Relaxed structures from a DFT study of these cases:
- the reaction Cu* + NMe3(g) → Cu(NMe3)* at a top Cu atom (originally bonded to 4 Cl) on CuCl2(001)
- the reaction Cu(NMe3)* + 2 Cl* → Cu vacancy + CuCl2(NMe3)(g) at a top Cu atom (originally bonded to 4 Cl) on CuCl2(001)
- the reaction Cu* + 2 Cl* → Cu vacancy + CuCl2(g) at a top Cu atom (originally bonded to 4 Cl) on CuCl2(001)
- the reaction Cu* + 2 Cl* + NMe3(g) → Cu vacancy + CuCl2(NMe3)(g) at a top Cu atom (originally bonded to 4 Cl) on CuCl2(001)
- the etch reaction CuCl2(s) + NMe3(g) → CuCl2(NMe3)(g) of bulk CuCl2 (C2/m)
- a top Cu atom (originally bonded to 4 Cl) carrying 1 NMe3 on CuCl2(001)

They can include metastable forms and reference structures, such as a clean host or a free molecule. Learned potentials proposed many of the starting structures, and made any amorphous part.

A slab (C3Cl60Cu30H9N, net moment 30 μB), relaxed in r2SCAN+rVV10 with the first 30 atoms held:
103
Lattice="13.0369 0 0 -2.5868 12.7777 0 0 0 27.5" pbc="T T F"
Cl 9.778 0.508 6
Cl 6.129 1.36 6
Cl 2.48 2.212 6.001
Cl 11.868 3.064 6
Cl 8.219 3.916 6
Cl 4.57 4.767 6.001
Cl 0.921 5.619 6
Cl 10.309 6.471 6
Cl 6.66 7.323 6.001
Cl 3.011 8.175 6
Cl -0.638 9.027 6
Cl 8.75 9.879 6
Cl 5.101 10.73 6
Cl 1.452 11.582 6
Cl -2.197 12.434 6.001
Cu 4.473 0.582 7.36
Cu 0.824 1.434 7.36
Cu 10.212 2.286 7.36
Cu 6.563 3.138 7.36
Cu 2.914 3.989 7.36
Cu -0.735 4.841 7.36
Cu 8.653 5.693 7.36
Cu 5.004 6.545 7.36
Cu 1.355 7.397 7.36
Cu 10.743 8.249 7.36
Cu 7.094 9.1 7.36
Cu 3.445 9.952 7.36
Cu -0.204 10.804 7.36
Cu 9.184 11.656 7.36
Cu 5.535 12.508 7.36
Cl 12.203 0.658 8.717
Cl 8.556 1.507 8.718
Cl 4.905 2.359 8.717
Cl 1.255 3.213 8.717
Cl 10.643 4.065 8.717
Cl 6.994 4.915 8.716
Cl 3.347 5.766 8.718
Cl -0.301 6.619 8.718
Cl 9.086 7.474 8.716
Cl 5.446 8.316 8.725
Cl 1.791 9.173 8.72
Cl -1.86 10.029 8.717
Cl 7.529 10.878 8.719
Cl 3.881 11.729 8.72
Cl 0.23 12.582 8.718
Cl 4.866 0.247 11.726
Cl 1.225 1.104 11.698
Cl 10.577 1.993 11.721
Cl 6.956 2.78 11.713
Cl 3.31 3.644 11.722
Cl -0.378 4.543 11.721
Cl 8.955 5.446 11.698
Cl 11.167 7.937 11.714
Cl 0.2 10.486 11.728
Cl 9.596 11.334 11.728
Cl 1.756 7.066 11.752
Cl 3.841 9.631 11.786
Cl 5.94 12.181 11.758
Cl 5.425 6.137 11.872
Cl 7.564 8.768 11.893
Cu 7.16 4.73 12.9
Cu 9.301 7.346 12.905
Cu 12.599 0.354 13.049
Cu 1.634 2.884 13.047
Cu 8.912 1.226 13.075
Cu 5.282 2.036 13.063
Cu 11.009 3.765 13.085
Cu 3.709 5.437 13.09
Cu 0.049 6.327 13.072
Cu 2.193 8.851 13.11
Cu -1.47 9.723 13.067
Cu 7.922 10.593 13.104
Cu 4.275 11.4 13.111
Cu 0.618 12.265 13.079
Cl 3.642 1.258 14.446
Cl -0.013 2.121 14.419
Cl 9.368 2.985 14.449
Cl 5.741 3.801 14.446
Cl 2.046 4.631 14.432
Cl 11.453 5.53 14.445
Cl -1.03 11.485 14.448
Cl 8.386 12.385 14.44
Cl 7.269 0.432 14.453
Cl 7.841 6.355 14.506
Cl 0.5 8.092 14.452
Cl 9.931 8.921 14.453
Cl 2.618 10.629 14.494
Cl 3.931 7.176 14.591
Cl 6.265 10.038 14.613
Cu 6.08 7.806 14.828
H 6.681 5.719 16.881
H 4.93 6.021 16.939
H 8.227 7.589 16.899
N 6.124 7.754 16.855
H 4.091 8.282 17.035
H 7.602 9.252 16.953
H 5.226 9.65 17.057
C 5.903 6.36 17.289
C 7.448 8.233 17.301
C 5.06 8.628 17.389
H 5.936 6.32 18.383
H 7.484 8.207 18.395
H 5.088 8.587 18.482

A slab (C3Cl60Cu30H9N, net moment 30 μB), relaxed in r2SCAN+rVV10 with the first 30 atoms held:
103
Lattice="13.0369 0 0 -2.5868 12.7777 0 0 0 27.5" pbc="T T F"
Cl 9.778 0.508 6
Cl 6.129 1.36 6
Cl 2.48 2.212 6.001
Cl 11.868 3.064 6
Cl 8.219 3.916 6
Cl 4.57 4.767 6.001
Cl 0.921 5.619 6
Cl 10.309 6.471 6
Cl 6.66 7.323 6.001
Cl 3.011 8.175 6
Cl -0.638 9.027 6
Cl 8.75 9.879 6
Cl 5.101 10.73 6
Cl 1.452 11.582 6
Cl -2.197 12.434 6.001
Cu 4.473 0.582 7.36
Cu 0.824 1.434 7.36
Cu 10.212 2.286 7.36
Cu 6.563 3.138 7.36
Cu 2.914 3.989 7.36
Cu -0.735 4.841 7.36
Cu 8.653 5.693 7.36
Cu 5.004 6.545 7.36
Cu 1.355 7.397 7.36
Cu 10.743 8.249 7.36
Cu 7.094 9.1 7.36
Cu 3.445 9.952 7.36
Cu -0.204 10.804 7.36
Cu 9.184 11.656 7.36
Cu 5.535 12.508 7.36
Cl 12.206 0.651 8.723
Cl 8.563 1.502 8.722
Cl 4.905 2.361 8.715
Cl 1.251 3.213 8.715
Cl 10.645 4.063 8.719
Cl 7.004 4.91 8.713
Cl 3.338 5.773 8.709
Cl -0.307 6.624 8.716
Cl 9.084 7.476 8.719
Cl 5.445 8.318 8.726
Cl 1.786 9.179 8.715
Cl -1.861 10.029 8.72
Cl 7.535 10.87 8.73
Cl 3.882 11.732 8.718
Cl 0.228 12.584 8.717
Cl 5.521 6.004 11.636
Cl 4.833 0.259 11.713
Cl 1.175 1.097 11.736
Cl 7.017 2.726 11.702
Cl 3.302 3.635 11.655
Cl -0.373 4.573 11.714
Cl 8.985 5.478 11.734
Cl 1.743 7.126 11.693
Cl 3.791 9.748 11.733
Cl 10.608 1.991 11.764
Cl 11.06 8.011 11.769
Cl 0.119 10.523 11.759
Cl 5.979 12.181 11.846
Cl 9.457 11.283 11.944
Cl 7.194 8.725 12.57
Cu 7.168 4.748 12.866
Cu 3.79 5.486 12.932
Cu 5.289 2.047 13.03
Cu 1.666 2.924 13.034
Cu 12.589 0.389 13.15
Cu 8.882 1.291 13.086
Cu 11.045 3.776 13.105
Cu 0.13 6.321 13.086
Cu 9.461 7.208 13.143
Cu 2.241 8.864 13.107
Cu 4.225 11.479 13.108
Cu 0.597 12.289 13.098
Cu -1.497 9.751 13.156
Cu 7.825 10.707 13.454
Cl 2.125 4.742 14.344
Cl 4.149 7.294 14.28
Cl 3.635 1.306 14.427
Cl 0.038 2.213 14.446
Cl 5.724 3.842 14.367
Cl 0.562 8.092 14.45
Cl 7.225 0.511 14.462
Cl 9.383 3.032 14.465
Cl 11.496 5.557 14.453
Cl 2.604 10.668 14.488
Cl -1.019 11.513 14.516
Cl 7.925 6.282 14.604
Cl 10.006 8.877 14.624
Cl 8.439 12.528 14.644
Cu 6.378 8.05 14.738
Cl 6.237 10.305 15.045
H 4.916 5.96 16.52
H 6.653 5.647 16.723
N 6.093 7.688 16.777
H 4.053 8.22 16.774
C 5.818 6.261 17.048
H 8.172 7.492 17.08
H 5.164 9.541 17.197
C 4.963 8.48 17.31
H 7.54 9.145 17.252
C 7.344 8.093 17.451
H 5.674 6.126 18.125
H 4.84 8.247 18.373
H 7.242 7.939 18.531

A molecule (C3Cl2CuH9N, net moment 1 μB), relaxed in r2SCAN+rVV10:
16
C3Cl2CuH9N
Cu 0.53 0.812 -1.726
Cl -0.621 -0.051 -3.26
Cl 2.044 2.166 -1.131
N -0.022 -0.017 0.006
C -1.112 -0.996 -0.176
C 1.167 -0.69 0.568
C -0.468 1.066 0.905
H -0.785 -1.782 -0.852
H -1.976 -0.501 -0.612
H -1.376 -1.424 0.797
H 0.906 -1.149 1.528
H 1.96 0.041 0.704
H 1.5 -1.464 -0.121
H -0.765 0.641 1.87
H -1.323 1.573 0.459
H 0.343 1.777 1.039
